Relaxed surfaces of W5C4B2 (P63/mmc)

Miller indices refer to the conventional cell with roughly a = 2.9 Å, c = 30.4 Å. A slab's termination, or an adsorbate's site, needn't be the most stable one. Unless it was free, the lattice is the bulk crystal's, which may come from another functional.

A (10-10) slab (20 B, 40 C and 50 W atoms), relaxed in r2SCAN:
110
Lattice="2.9149 0 0 0 30.4079 0 0 0 25.6791" pbc="T T F"
W 1.457 2.005 7.518
W 1.457 4.797 7.455
W 1.457 7.602 7.507
W 1.457 10.407 7.455
W 1.457 13.199 7.518
C 1.457 21.377 7.54
C 1.457 24.235 7.54
B 1.457 15.474 7.58
C 1.457 18.509 7.566
C 1.457 27.103 7.566
B 1.457 30.138 7.58
B 0 0.358 8.06
B 0 14.846 8.06
W 0 17.175 8.147
W 0 28.437 8.147
W 0 19.992 8.16
W 0 22.806 8.151
W 0 25.62 8.16
C 0 3.411 8.273
C 0 6.193 8.267
C 0 9.011 8.267
C 0 11.793 8.273
W 0 1.966 9.916
W 0 4.791 9.95
W 0 10.413 9.95
W 0 13.238 9.916
B 0 15.513 9.882
C 0 18.532 9.872
C 0 21.378 9.863
C 0 24.234 9.863
C 0 27.08 9.872
B 0 30.099 9.882
W 0 7.602 9.961
B 1.457 0.313 10.712
B 1.457 14.891 10.712
W 1.457 17.12 10.713
W 1.457 19.963 10.696
W 1.457 22.806 10.686
W 1.457 25.649 10.696
W 1.457 28.492 10.713
C 1.457 3.356 10.781
C 1.457 6.188 10.797
C 1.457 9.015 10.797
C 1.457 11.848 10.781
W 1.457 1.928 12.437
W 1.457 13.276 12.437
B 1.457 15.507 12.414
C 1.457 18.539 12.385
C 1.457 21.385 12.37
C 1.457 24.227 12.37
C 1.457 27.073 12.385
B 1.457 30.105 12.414
W 1.457 4.768 12.47
W 1.457 7.602 12.479
W 1.457 10.436 12.47
W 0 17.132 13.242
W 0 19.972 13.209
W 0 22.806 13.2
W 0 25.64 13.209
W 0 28.48 13.242
B 0 0.303 13.265
C 0 3.335 13.294
C 0 6.181 13.309
C 0 9.023 13.309
C 0 11.869 13.294
B 0 14.901 13.265
C 0 18.56 14.898
C 0 21.392 14.882
C 0 24.219 14.882
C 0 27.052 14.898
W 0 1.916 14.966
W 0 4.759 14.983
W 0 7.602 14.993
W 0 10.445 14.983
W 0 13.288 14.966
B 0 15.517 14.967
B 0 30.095 14.967
W 1.457 19.995 15.729
W 1.457 22.806 15.718
W 1.457 25.617 15.729
B 1.457 0.309 15.797
C 1.457 3.328 15.807
C 1.457 6.174 15.816
C 1.457 9.03 15.816
C 1.457 11.876 15.807
B 1.457 14.895 15.797
W 1.457 17.17 15.763
W 1.457 28.442 15.763
C 1.457 18.614 17.407
C 1.457 21.397 17.412
C 1.457 24.215 17.412
C 1.457 26.997 17.407
W 1.457 1.971 17.532
W 1.457 4.788 17.519
W 1.457 7.602 17.529
W 1.457 10.416 17.519
W 1.457 13.233 17.532
B 1.457 15.562 17.619
B 1.457 30.05 17.619
B 0 0.27 18.099
C 0 3.305 18.113
C 0 6.173 18.14
C 0 9.031 18.14
C 0 11.899 18.113
B 0 14.934 18.099
W 0 17.209 18.161
W 0 20.001 18.224
W 0 22.806 18.172
W 0 25.611 18.224
W 0 28.403 18.161

A (10-11) slab (20 B, 40 C and 50 W atoms), relaxed in r2SCAN:
110
Lattice="2.9149 0 0 1.4575 30.5125 0 0 0 27.6037" pbc="T T F"
C 1.461 18.24 7.558
C 1.461 21.149 7.778
C 1.461 24.012 8.008
W 2.918 16.936 8.141
W 2.918 19.732 8.279
C 1.461 26.877 8.265
W 2.918 22.541 8.507
B 1.461 29.909 8.532
W 2.918 1.696 8.627
B 1.461 14.993 8.652
W 2.918 25.352 8.739
W 2.918 4.486 8.788
W 2.918 28.167 8.948
W 2.918 7.286 9.033
B 2.918 30.509 9.03
W 2.918 10.107 9.231
W 2.918 12.982 9.426
C 1.461 3.033 9.49
C 1.461 5.823 9.699
B 2.918 15.212 9.684
C 1.461 8.65 9.905
C 2.918 18.15 9.883
C 1.461 11.474 10.073
C 2.918 20.985 10.1
C 2.918 23.836 10.327
B 1.461 14.467 10.45
W 1.461 16.709 10.64
C 2.918 26.68 10.561
W 1.461 19.529 10.823
B 2.918 29.699 10.804
W 1.461 1.46 11.014
W 1.461 22.354 11.039
W 1.461 4.282 11.268
W 1.461 25.188 11.271
W 1.461 7.094 11.487
W 1.461 28.028 11.508
W 1.461 9.915 11.69
B 1.461 30.256 11.679
W 1.461 12.732 11.912
C 2.918 2.781 11.984
C 2.918 5.615 12.216
B 1.461 14.968 12.159
C 2.918 8.442 12.429
C 1.461 17.984 12.4
C 2.918 11.266 12.64
C 1.461 20.806 12.612
C 1.461 23.636 12.832
B 2.918 14.281 12.914
W 2.918 16.508 13.125
C 1.461 26.478 13.065
W 2.918 19.335 13.34
B 1.461 29.507 13.329
W 2.918 1.222 13.525
W 2.918 22.155 13.552
W 2.918 4.057 13.776
W 2.918 24.983 13.777
W 2.918 6.884 14.001
W 2.918 27.817 14.028
W 2.918 9.705 14.213
B 2.918 30.045 14.224
W 2.918 12.532 14.428
C 1.461 2.562 14.488
B 2.918 14.759 14.639
C 1.461 5.403 14.721
C 1.461 8.234 14.941
C 2.918 17.774 14.913
C 2.918 20.597 15.124
C 1.461 11.056 15.154
C 2.918 23.425 15.337
B 1.461 14.071 15.394
W 1.461 16.308 15.641
C 2.918 26.259 15.569
W 1.461 19.125 15.863
B 2.918 29.296 15.874
W 1.461 1.012 16.045
W 1.461 21.945 16.066
W 1.461 3.852 16.283
W 1.461 24.758 16.286
W 1.461 6.686 16.514
W 1.461 27.579 16.539
W 1.461 9.511 16.731
B 1.461 29.853 16.749
W 1.461 12.33 16.913
C 2.918 2.359 16.992
B 1.461 14.573 17.103
C 2.918 5.204 17.226
C 2.918 8.055 17.453
C 1.461 17.565 17.48
C 1.461 20.39 17.648
C 2.918 10.89 17.67
B 2.918 13.828 17.87
C 1.461 23.217 17.855
W 2.918 16.057 18.128
C 1.461 26.007 18.064
W 2.918 18.932 18.322
W 2.918 21.753 18.52
B 1.461 29.043 18.523
W 2.918 0.873 18.605
W 2.918 3.688 18.815
W 2.918 24.553 18.766
B 1.461 14.047 18.902
W 2.918 27.344 18.926
W 2.918 6.499 19.046
B 2.918 29.644 19.022
C 1.461 2.163 19.289
W 2.918 9.308 19.274
W 2.918 12.104 19.412
C 1.461 5.028 19.545
C 1.461 7.891 19.776
C 1.461 10.799 19.995

A (20-21) slab (36 B, 72 C and 90 W atoms), relaxed in r2SCAN with the first 76 atoms held:
198
Lattice="2.9149 0 0 1.4575 60.8682 0 0 0 26.7795" pbc="T T F"
B 1.457 30.511 11.237
C 2.915 51.611 11.271
C 1.457 33.55 11.364
C 2.915 54.446 11.389
C 1.457 36.385 11.481
C 2.915 57.281 11.506
C 1.457 39.22 11.599
B 2.915 60.32 11.633
W 1.457 1.682 11.725
C 1.457 42.055 11.717
W 1.457 4.519 11.843
B 1.457 45.095 11.843
W 1.457 47.325 11.935
W 1.457 7.351 11.96
W 1.457 10.183 12.078
W 1.457 50.162 12.053
W 1.457 13.02 12.196
W 1.457 52.994 12.171
B 1.457 15.25 12.288
W 1.457 55.826 12.288
C 1.457 18.29 12.414
W 1.457 58.663 12.406
B 2.915 0.024 12.498
C 1.457 21.125 12.532
C 2.915 3.064 12.625
C 1.457 23.959 12.65
C 2.915 5.899 12.742
C 1.457 26.795 12.768
C 2.915 8.734 12.86
B 1.457 29.834 12.894
C 2.915 11.569 12.978
W 1.457 32.064 12.986
B 2.915 14.608 13.104
W 1.457 34.901 13.104
W 2.915 16.838 13.196
W 1.457 37.733 13.222
W 2.915 19.675 13.314
W 1.457 40.565 13.339
W 2.915 22.507 13.432
W 2.915 25.339 13.549
W 1.457 43.402 13.457
B 1.457 45.632 13.549
W 2.915 28.176 13.667
C 1.457 48.671 13.676
B 2.915 30.406 13.76
C 1.457 51.506 13.793
C 2.915 33.445 13.886
C 1.457 54.341 13.911
C 2.915 36.281 14.003
C 1.457 57.176 14.029
C 2.915 39.115 14.121
W 2.915 1.577 14.247
C 2.915 41.951 14.239
B 1.457 60.216 14.155
W 2.915 4.414 14.365
B 2.915 44.99 14.365
W 2.915 7.246 14.483
W 2.915 47.22 14.458
W 2.915 10.078 14.6
W 2.915 50.057 14.575
W 2.915 12.915 14.718
W 2.915 52.889 14.693
B 2.915 15.145 14.811
W 2.915 55.721 14.81
C 2.915 18.185 14.937
W 2.915 58.558 14.928
B 2.915 60.788 15.021
C 1.457 2.959 15.147
C 2.915 21.02 15.054
C 2.915 23.855 15.172
C 1.457 5.794 15.265
C 2.915 26.69 15.29
C 1.457 8.629 15.382
B 2.915 29.729 15.416
C 1.457 11.464 15.5
W 2.915 31.959 15.508
C 1.457 18.339 7.608
C 1.457 21.275 7.703
C 1.457 24.141 7.813
C 1.457 27.006 7.951
B 1.457 30.038 8.071
W 1.457 32.317 8.073
W 1.457 35.118 8.101
W 2.915 17.113 8.233
W 2.915 19.893 8.26
W 1.457 37.938 8.262
W 1.457 40.76 8.336
W 2.915 22.696 8.374
W 2.915 25.504 8.489
W 1.457 43.554 8.538
W 2.915 28.318 8.579
B 2.915 30.65 8.57
B 1.457 45.819 8.724
C 2.915 33.699 8.868
C 1.457 48.843 8.865
C 2.915 36.492 8.957
C 1.457 51.701 8.954
C 2.915 39.321 9.075
C 1.457 54.546 9.069
C 2.915 42.112 9.216
B 2.915 45.169 9.173
C 1.457 57.402 9.211
W 2.915 1.829 9.325
B 1.457 60.424 9.327
W 2.915 4.633 9.367
W 2.915 47.487 9.384
W 2.915 7.447 9.515
W 2.915 50.294 9.522
W 2.915 10.285 9.614
W 2.915 53.097 9.629
W 2.915 13.139 9.734
B 2.915 15.332 9.721
W 2.915 55.9 9.749
B 1.457 0.168 9.83
W 2.915 58.71 9.849
C 2.915 18.36 9.911
C 2.915 21.204 10.023
C 1.457 3.202 10.126
C 2.915 24.055 10.139
C 1.457 6.006 10.221
C 1.457 8.846 10.325
C 2.915 26.899 10.254
B 2.915 29.919 10.371
C 1.457 11.668 10.45
B 1.457 14.693 10.544
W 2.915 32.192 10.468
W 2.915 35.02 10.589
W 1.457 16.918 10.706
W 2.915 37.836 10.708
W 1.457 19.77 10.797
W 2.915 40.653 10.823
W 1.457 22.604 10.909
W 2.915 43.483 10.937
W 1.457 25.441 11.028
B 2.915 45.754 11.031
W 1.457 28.281 11.144
C 2.915 48.772 11.168
B 1.457 14.485 15.622
W 2.915 34.799 15.625
W 1.457 16.756 15.716
W 2.915 37.634 15.745
W 1.457 19.587 15.831
W 1.457 22.404 15.945
W 2.915 40.466 15.857
W 2.915 43.309 15.958
W 1.457 25.221 16.064
B 2.915 45.553 16.056
W 1.457 28.049 16.185
C 2.915 48.575 16.231
B 1.457 30.321 16.282
C 2.915 51.403 16.324
C 1.457 33.339 16.399
C 2.915 54.237 16.433
C 1.457 36.18 16.514
C 2.915 57.04 16.527
C 1.457 39.028 16.632
C 1.457 41.866 16.734
W 1.457 1.531 16.805
B 2.915 60.073 16.824
W 1.457 4.34 16.904
B 1.457 44.89 16.889
W 1.457 7.142 17.024
W 1.457 47.126 16.965
W 1.457 49.97 17.035
W 1.457 9.945 17.134
W 1.457 52.8 17.141
W 1.457 12.752 17.275
W 1.457 55.611 17.285
W 1.457 58.412 17.328
B 1.457 60.685 17.326
C 2.915 2.838 17.442
C 1.457 18.128 17.438
B 1.457 15.07 17.479
C 2.915 5.694 17.584
C 1.457 20.919 17.578
C 2.915 8.538 17.7
C 1.457 23.748 17.696
C 2.915 11.397 17.795
C 1.457 26.541 17.786
B 2.915 14.423 17.934
W 2.915 16.684 18.117
B 1.457 29.589 18.08
W 1.457 31.92 18.075
W 1.457 34.735 18.163
W 2.915 19.481 18.317
W 1.457 37.547 18.284
W 2.915 22.303 18.392
W 1.457 40.357 18.398
W 1.457 43.16 18.469
W 2.915 25.122 18.552
W 2.915 27.925 18.58
B 2.915 30.199 18.585
B 1.457 45.461 18.561
C 2.915 33.232 18.7
C 2.915 36.096 18.837
B 2.915 45.037 18.905
C 2.915 38.953 18.96
C 2.915 41.841 19.053

A (10-12) slab (20 B, 40 C and 50 W atoms), relaxed in r2SCAN:
110
Lattice="2.9149 0 0 0 30.8242 0 0 0 28.9502" pbc="T T F"
W 1.457 4.46 7.597
W 1.457 7.283 8.008
C 0 3.067 8.131
W 1.457 10.085 8.397
C 0 5.79 8.531
W 1.457 12.831 8.902
C 0 8.569 8.974
B 0 29.888 9.201
B 1.457 15.074 9.33
W 0 1.418 9.424
C 0 11.324 9.424
B 0 14.377 9.695
W 1.457 28.281 9.674
C 1.457 18.084 9.792
B 1.457 30.48 9.847
W 0 4.164 9.978
W 0 16.669 10.151
C 1.457 20.935 10.218
W 0 6.927 10.431
C 1.457 2.593 10.54
W 0 19.458 10.607
C 1.457 23.779 10.71
W 0 9.698 10.862
C 1.457 5.408 11.033
C 1.457 26.669 10.992
W 0 22.248 11.058
W 0 12.492 11.276
C 1.457 8.187 11.481
W 0 25.045 11.5
B 1.457 29.577 11.513
B 0 14.745 11.602
W 1.457 0.957 11.923
C 1.457 10.981 11.911
C 0 17.732 12.068
W 0 27.831 12.086
B 1.457 13.998 12.323
W 1.457 3.735 12.448
B 0 30.039 12.448
C 0 20.549 12.508
W 1.457 16.2 12.676
W 1.457 6.524 12.919
C 0 2.195 13.007
C 0 23.372 12.969
W 1.457 19.013 13.107
W 1.457 9.319 13.359
C 0 4.988 13.509
C 0 26.162 13.459
W 1.457 21.822 13.55
W 1.457 12.126 13.774
C 0 7.788 13.964
W 1.457 24.622 14.024
B 0 29.152 14.009
B 1.457 14.333 14.103
W 0 0.519 14.4
C 0 10.598 14.4
W 1.457 27.411 14.55
C 1.457 17.332 14.55
B 0 13.597 14.847
W 0 3.308 14.926
B 1.457 29.602 14.941
C 1.457 20.142 14.986
W 0 15.804 15.176
W 0 6.107 15.4
C 1.457 22.942 15.442
C 1.457 1.768 15.492
W 0 18.611 15.592
W 0 8.917 15.844
C 1.457 25.735 15.943
C 1.457 4.558 15.982
W 0 21.406 16.032
W 0 11.73 16.275
C 1.457 7.381 16.442
W 0 24.195 16.502
B 1.457 28.715 16.502
B 0 13.932 16.627
W 1.457 0.099 16.864
C 1.457 10.198 16.882
C 0 16.949 17.039
W 0 26.973 17.028
B 1.457 13.184 17.348
B 0 29.177 17.437
W 1.457 2.885 17.45
C 0 19.743 17.469
W 1.457 15.438 17.674
W 1.457 5.682 17.892
C 0 22.522 17.917
C 0 1.261 17.958
W 1.457 18.232 18.088
C 0 4.151 18.24
W 1.457 8.472 18.343
C 0 25.336 18.41
W 1.457 21.002 18.519
C 0 6.995 18.732
W 1.457 11.261 18.8
W 1.457 23.766 18.972
B 0 28.274 19.104
C 0 9.846 19.158
B 1.457 13.553 19.255
W 0 30.473 19.276
C 1.457 16.606 19.527
W 1.457 26.512 19.526
B 0 12.855 19.62
B 1.457 28.866 19.749
W 0 15.099 20.048
C 1.457 19.361 19.977
C 1.457 22.14 20.42
W 0 17.845 20.553
C 1.457 24.863 20.819
W 0 20.647 20.942
W 0 23.47 21.354

A (20-23) slab (36 B, 72 C and 90 W atoms), relaxed in r2SCAN with the first 86 atoms held:
198
Lattice="2.9149 0 0 1.4575 61.2856 0 0 0 28.1746" pbc="T T F"
W 1.457 52.91 11.687
C 2.915 33.287 11.787
W 1.457 40.427 11.828
B 2.915 60.256 11.753
C 2.915 20.807 11.929
W 1.457 1.185 12.029
B 1.457 14.266 11.962
W 1.457 55.723 12.037
C 2.915 36.103 12.138
W 1.457 16.481 12.238
W 1.457 43.245 12.179
C 2.915 23.623 12.279
W 1.457 4.003 12.38
W 1.457 58.54 12.388
C 2.915 38.918 12.488
B 1.457 45.46 12.455
W 1.457 19.298 12.589
C 2.915 26.439 12.63
W 1.457 6.816 12.73
B 1.457 60.755 12.664
C 2.915 41.734 12.839
C 1.457 48.478 12.831
W 1.457 22.111 12.939
C 2.915 2.488 13.039
B 2.915 29.458 13.006
W 1.457 9.629 13.081
B 2.915 44.753 13.215
C 1.457 51.294 13.181
W 1.457 24.924 13.289
W 2.915 31.672 13.282
C 2.915 5.304 13.39
W 1.457 12.446 13.432
W 2.915 46.968 13.491
C 1.457 54.11 13.532
W 1.457 27.742 13.64
W 2.915 34.49 13.633
C 2.915 8.12 13.741
B 1.457 14.661 13.707
W 2.915 49.785 13.841
B 1.457 29.956 13.916
C 1.457 56.926 13.883
W 2.915 37.303 13.983
C 2.915 10.935 14.091
C 1.457 17.68 14.083
W 2.915 52.598 14.192
C 1.457 32.975 14.292
W 2.915 40.115 14.333
B 1.457 59.944 14.259
C 1.457 20.495 14.434
W 2.915 0.874 14.534
B 2.915 13.954 14.467
W 2.915 55.411 14.542
C 1.457 35.791 14.643
W 2.915 16.169 14.743
W 2.915 42.933 14.684
C 1.457 23.311 14.784
W 2.915 3.691 14.885
W 2.915 58.228 14.893
C 1.457 38.606 14.993
B 2.915 45.148 14.96
W 2.915 18.987 15.094
C 1.457 26.127 15.135
W 2.915 6.504 15.235
B 2.915 60.443 15.169
C 1.457 41.422 15.344
C 2.915 48.167 15.336
W 2.915 21.799 15.444
C 1.457 2.176 15.545
B 1.457 29.146 15.511
W 2.915 9.317 15.586
B 1.457 44.441 15.72
C 2.915 50.982 15.686
W 2.915 24.612 15.794
W 1.457 31.36 15.787
C 1.457 4.992 15.895
W 2.915 12.134 15.937
W 1.457 46.656 15.996
C 2.915 53.798 16.037
W 2.915 27.43 16.145
W 1.457 34.178 16.138
C 1.457 7.808 16.246
B 2.915 14.349 16.212
W 1.457 49.473 16.346
B 2.915 29.644 16.421
C 2.915 56.614 16.388
W 1.457 36.991 16.488
W 1.457 4.517 7.525
W 1.457 7.38 7.816
C 2.915 3.141 8.124
W 1.457 10.215 8.113
C 2.915 5.897 8.389
W 1.457 12.988 8.544
C 2.915 8.711 8.728
W 2.915 35.029 8.765
B 1.457 15.236 8.911
C 2.915 11.494 9.1
W 2.915 37.888 9.065
B 2.915 14.553 9.305
C 1.457 18.244 9.297
C 1.457 33.651 9.365
W 2.915 40.719 9.366
B 1.457 60.451 9.419
W 2.915 1.539 9.502
C 1.457 21.086 9.625
C 1.457 36.407 9.633
W 2.915 16.848 9.699
W 2.915 43.5 9.79
W 2.915 4.323 9.909
C 1.457 23.911 9.969
C 1.457 39.219 9.98
W 2.915 58.87 9.977
B 2.915 61.078 10.031
W 2.915 19.637 10.072
W 2.915 7.118 10.241
B 2.915 45.734 10.151
C 1.457 26.742 10.338
C 1.457 42.005 10.346
W 2.915 22.423 10.411
C 2.915 48.737 10.549
C 1.457 2.762 10.553
W 2.915 9.914 10.581
B 1.457 45.05 10.563
W 2.915 25.202 10.759
B 1.457 29.731 10.769
W 1.457 32.062 10.753
C 1.457 5.618 10.9
W 2.915 12.726 10.928
C 2.915 51.585 10.878
W 1.457 47.339 10.957
W 2.915 27.986 11.094
W 1.457 34.83 11.148
C 1.457 8.423 11.244
B 2.915 14.987 11.205
B 2.915 30.335 11.269
W 1.457 50.129 11.324
C 2.915 54.431 11.292
C 2.915 57.317 11.385
W 1.457 37.618 11.491
C 1.457 11.238 11.595
C 2.915 17.984 11.587
C 1.457 10.628 16.589
C 2.915 17.377 16.58
W 1.457 52.287 16.689
C 2.915 32.585 16.784
B 2.915 59.629 16.773
C 2.915 20.192 16.931
C 2.915 35.469 16.887
W 1.457 39.771 16.851
W 1.457 0.567 17.006
B 1.457 13.627 16.969
W 1.457 55.089 17.043
W 1.457 15.888 17.247
W 1.457 42.559 17.216
C 2.915 22.997 17.274
C 2.915 38.315 17.297
W 1.457 3.373 17.439
W 1.457 57.897 17.39
W 1.457 18.701 17.594
C 2.915 25.852 17.621
C 2.915 41.161 17.627
B 1.457 44.849 17.612
B 1.457 60.152 17.67
W 1.457 6.175 17.753
C 1.457 47.891 17.825
W 1.457 21.496 17.934
B 2.915 44.163 18.018
C 2.915 1.788 18.06
W 1.457 8.967 18.104
B 2.915 28.822 18.145
C 2.915 4.667 18.168
W 2.915 31.029 18.193
C 1.457 50.672 18.194
W 1.457 24.292 18.266
W 2.915 46.4 18.386
C 2.915 7.512 18.55
W 1.457 11.76 18.476
C 1.457 53.488 18.553
W 1.457 27.075 18.671
B 1.457 29.449 18.758
W 2.915 49.178 18.806
C 2.915 10.362 18.877
B 1.457 14.059 18.869
C 1.457 56.288 18.864
C 1.457 17.12 19.075
W 2.915 51.984 19.116
B 2.915 13.375 19.26
W 2.915 0.225 19.437
C 1.457 19.903 19.448
B 1.457 59.317 19.418
W 2.915 54.802 19.508
W 2.915 15.624 19.629
C 1.457 22.718 19.785
W 2.915 57.591 19.791
C 1.457 25.474 20.05
B 2.915 59.933 20.024
W 2.915 18.398 20.062
W 2.915 21.236 20.358
W 2.915 24.098 20.65

A (10-13) slab (20 B, 40 C and 50 W atoms), relaxed in r2SCAN:
110
Lattice="2.9149 0 0 1.4575 31.3368 0 0 0 26.972" pbc="T T F"
C 1.457 25.873 7.629
W 1.457 5.817 7.74
B 1.457 13.398 7.843
C 2.915 16.99 7.941
W 2.915 24.476 7.957
C 2.915 4.41 8.165
W 1.457 15.626 8.233
W 1.457 8.612 8.322
B 1.457 28.949 8.251
W 2.915 27.182 8.494
C 2.915 19.867 8.658
C 2.915 7.102 8.767
W 1.457 31.157 8.781
W 1.457 11.486 8.921
W 1.457 18.369 8.887
B 2.915 29.435 8.903
C 2.915 22.732 9.114
W 2.915 2.636 9.335
C 2.915 9.86 9.336
B 1.457 13.662 9.53
W 1.457 21.114 9.544
C 1.457 1.078 9.776
C 2.915 25.424 9.836
W 2.915 5.358 10.087
B 2.915 12.817 10.138
C 1.457 16.553 10.203
W 1.457 23.84 10.326
C 1.457 3.754 10.534
B 2.915 28.374 10.533
W 2.915 8.103 10.722
W 2.915 14.977 10.703
C 1.457 19.311 10.865
W 1.457 26.628 10.973
W 2.915 30.602 11.093
C 1.457 6.536 11.222
W 2.915 17.739 11.348
W 2.915 10.857 11.372
B 1.457 28.795 11.493
C 1.457 22.067 11.559
W 1.457 2.005 11.797
C 1.457 9.282 11.865
B 2.915 13.014 11.936
W 2.915 20.495 12.016
C 2.915 0.408 12.256
C 1.457 24.842 12.28
W 1.457 4.739 12.515
B 1.457 12.214 12.593
C 2.915 15.957 12.658
W 2.915 23.244 12.738
C 2.915 3.165 12.968
B 1.457 27.787 13.003
W 1.457 14.375 13.143
W 1.457 7.494 13.178
C 2.915 18.712 13.314
W 2.915 26.007 13.434
W 1.457 29.956 13.538
C 2.915 5.914 13.658
W 1.457 10.251 13.829
W 1.457 17.132 13.794
C 2.915 21.461 14.004
B 2.915 28.175 13.969
W 2.915 1.382 14.234
C 2.915 8.669 14.314
B 1.457 12.412 14.379
W 1.457 19.887 14.457
C 2.915 24.218 14.716
C 2.915 31.12 14.692
W 2.915 4.131 14.956
B 2.915 11.612 15.036
C 1.457 15.344 15.107
W 1.457 22.621 15.175
C 1.457 2.559 15.413
B 2.915 27.168 15.479
W 2.915 6.887 15.624
W 2.915 13.769 15.6
C 1.457 18.09 15.75
W 1.457 25.36 15.879
W 2.915 29.335 15.999
C 1.457 5.315 16.107
W 2.915 16.523 16.25
W 2.915 9.649 16.269
C 1.457 20.872 16.438
B 1.457 27.589 16.439
W 1.457 0.786 16.646
C 1.457 8.073 16.769
B 2.915 11.809 16.834
W 2.915 19.268 16.885
C 1.457 30.539 17.137
C 1.457 23.548 17.196
W 1.457 3.511 17.428
B 1.457 10.964 17.442
C 2.915 14.766 17.636
W 2.915 21.99 17.637
C 2.915 1.894 17.858
W 1.457 6.257 18.085
W 1.457 13.139 18.051
B 1.457 26.528 18.069
C 2.915 17.524 18.205
W 2.915 24.806 18.191
C 2.915 4.759 18.314
W 1.457 28.78 18.478
W 1.457 8.999 18.739
W 1.457 16.014 18.65
B 2.915 27.013 18.721
C 2.915 20.216 18.807
W 2.915 0.15 19.015
C 2.915 7.636 19.031
B 1.457 11.228 19.129
W 1.457 18.808 19.232
C 2.915 30.09 19.343

A (11-20) slab (32 B, 64 C and 80 W atoms), relaxed in r2SCAN:
176
Lattice="5.0488 0 0 0 30.4079 0 0 0 24.9423" pbc="T T F"
B 3.288 0.316 7.502
W 1.764 1.931 7.491
C 3.212 3.345 7.539
W 1.782 4.791 7.477
C 3.251 6.184 7.537
W 1.784 7.602 7.486
C 3.251 9.02 7.537
W 1.782 10.413 7.477
C 3.212 11.859 7.539
W 1.764 13.272 7.491
B 3.288 14.888 7.502
B 1.761 15.52 7.502
W 3.285 17.135 7.491
C 1.837 18.549 7.539
W 3.267 19.995 7.477
C 1.798 21.388 7.537
W 3.264 22.806 7.486
C 1.798 24.224 7.537
W 3.267 25.617 7.477
C 1.837 27.063 7.539
W 3.285 28.476 7.491
B 1.761 30.092 7.502
B 0.819 0.31 8.807
W 4.205 1.943 8.795
C 0.826 3.342 8.807
W 4.211 4.775 8.821
C 0.838 6.182 8.833
W 4.218 7.602 8.829
C 0.838 9.022 8.833
W 4.211 10.429 8.821
C 0.826 11.862 8.807
W 4.205 13.261 8.795
B 0.819 14.894 8.807
B 4.23 15.514 8.807
W 0.844 17.147 8.795
C 4.223 18.546 8.807
W 0.838 19.979 8.821
C 4.211 21.386 8.833
W 0.831 22.806 8.829
C 4.211 24.226 8.833
W 0.838 25.633 8.821
C 4.223 27.066 8.807
W 0.844 28.465 8.795
B 4.23 30.098 8.807
B 3.364 0.311 10.285
W 1.69 1.926 10.286
C 3.373 3.342 10.294
W 1.691 4.767 10.296
C 3.379 6.18 10.294
W 1.692 7.602 10.299
C 3.379 9.024 10.294
W 1.691 10.437 10.296
C 3.373 11.862 10.294
W 1.69 13.278 10.286
B 3.364 14.892 10.285
B 1.684 15.515 10.285
W 3.359 17.13 10.286
C 1.675 18.546 10.294
W 3.358 19.971 10.296
C 1.67 21.384 10.294
W 3.356 22.806 10.299
C 1.67 24.228 10.294
W 3.358 25.641 10.296
C 1.675 27.066 10.294
W 3.359 28.482 10.286
B 1.684 30.096 10.285
B 0.841 0.307 11.738
W 4.211 1.927 11.733
C 0.85 3.341 11.744
W 4.221 4.765 11.74
W 4.222 7.602 11.741
W 4.221 10.439 11.74
C 0.85 11.863 11.744
W 4.211 13.277 11.733
B 0.841 14.897 11.738
B 4.207 15.511 11.738
W 0.838 17.131 11.733
C 4.199 18.545 11.744
W 0.828 19.969 11.74
W 0.827 22.806 11.741
W 0.828 25.643 11.74
C 4.199 27.067 11.744
W 0.838 28.481 11.733
B 4.207 30.101 11.738
C 0.851 6.181 11.751
C 0.851 9.023 11.751
C 4.198 21.385 11.751
C 4.198 24.227 11.751
B 3.366 0.307 13.204
W 1.687 1.927 13.209
C 3.375 3.341 13.198
W 1.697 4.765 13.203
C 3.376 6.181 13.191
W 1.698 7.602 13.201
C 3.376 9.023 13.191
W 1.697 10.439 13.203
C 3.375 11.863 13.198
W 1.687 13.277 13.209
B 3.366 14.897 13.204
B 1.683 15.511 13.204
W 3.362 17.131 13.209
C 1.674 18.545 13.198
W 3.352 19.969 13.203
C 1.673 21.385 13.191
W 3.351 22.806 13.201
C 1.673 24.227 13.191
W 3.352 25.643 13.203
C 1.674 27.067 13.198
W 3.362 28.481 13.209
B 1.683 30.101 13.204
C 0.849 3.342 14.648
W 4.216 4.767 14.647
C 0.854 6.18 14.648
W 4.217 7.602 14.643
C 0.854 9.024 14.648
W 4.216 10.437 14.647
C 0.849 11.862 14.648
C 4.2 18.546 14.648
W 0.833 19.971 14.647
C 4.195 21.384 14.648
W 0.832 22.806 14.643
C 4.195 24.228 14.648
W 0.833 25.641 14.647
C 4.2 27.066 14.648
B 0.84 0.311 14.658
W 4.214 1.926 14.656
W 4.214 13.278 14.656
B 0.84 14.892 14.658
B 4.209 15.515 14.658
W 0.834 17.13 14.656
W 0.834 28.482 14.656
B 4.209 30.096 14.658
B 3.343 0.31 16.135
W 1.681 1.943 16.147
C 3.35 3.342 16.136
W 1.686 4.775 16.121
C 3.362 6.182 16.11
W 1.693 7.602 16.114
C 3.362 9.022 16.11
W 1.686 10.429 16.121
C 3.35 11.862 16.136
W 1.681 13.261 16.147
B 3.343 14.894 16.135
B 1.705 15.514 16.135
W 3.368 17.147 16.147
C 1.699 18.546 16.136
W 3.363 19.979 16.121
C 1.687 21.386 16.11
W 3.355 22.806 16.114
C 1.687 24.226 16.11
W 3.363 25.633 16.121
C 1.699 27.066 16.136
W 3.368 28.465 16.147
B 1.705 30.098 16.135
B 0.763 0.316 17.44
C 0.687 3.345 17.403
C 0.726 6.184 17.405
C 0.726 9.02 17.405
C 0.687 11.859 17.403
B 0.763 14.888 17.44
B 4.285 15.52 17.44
C 4.362 18.549 17.403
C 4.322 21.388 17.405
C 4.322 24.224 17.405
C 4.362 27.063 17.403
B 4.285 30.092 17.44
W 4.288 1.931 17.451
W 4.307 4.791 17.466
W 4.309 7.602 17.457
W 4.307 10.413 17.466
W 4.288 13.272 17.451
W 0.761 17.135 17.451
W 0.742 19.995 17.466
W 0.74 22.806 17.457
W 0.742 25.617 17.466
W 0.761 28.476 17.451
